Relaxed crystal structures

MnPt (I41/amd), relaxed in r2SCAN:
{"group": "I4_1/amd", "origin": 1, "cell": {"a": 3.826, "c": 8.098}, "sites": [["Mn", "4a", 0, 0, 0], ["Pt", "4b", 0, 0, 0.5]]}

MnPt (Imma), relaxed in r2SCAN:
{"group": "Imma", "cell": {"a": 3.689, "b": 3.963, "c": 32.19}, "sites": [["Mn", "4e", 0, 0.25, 0.0312], ["Mn", "4e", 0, 0.25, 0.9065], ["Mn", "4e", 0, 0.25, 0.1567], ["Mn", "4e", 0, 0.25, 0.7805], ["Pt", "4e", 0, 0.25, 0.5311], ["Pt", "4e", 0, 0.25, 0.4068], ["Pt", "4e", 0, 0.25, 0.6549], ["Pt", "4e", 0, 0.25, 0.2828]]}

MnPt (Imma), relaxed in r2SCAN:
{"group": "Imma", "cell": {"a": 3.676, "b": 3.977, "c": 40.241}, "sites": [["Mn", "4e", 0, 0.25, 0.0249], ["Mn", "4e", 0, 0.25, 0.9252], ["Mn", "4e", 0, 0.25, 0.1248], ["Mn", "4e", 0, 0.25, 0.8247], ["Mn", "4e", 0, 0.25, 0.2255], ["Pt", "4e", 0, 0.25, 0.5249], ["Pt", "4e", 0, 0.25, 0.4253], ["Pt", "4e", 0, 0.25, 0.6244], ["Pt", "4e", 0, 0.25, 0.3262], ["Pt", "4e", 0, 0.25, 0.7236]]}
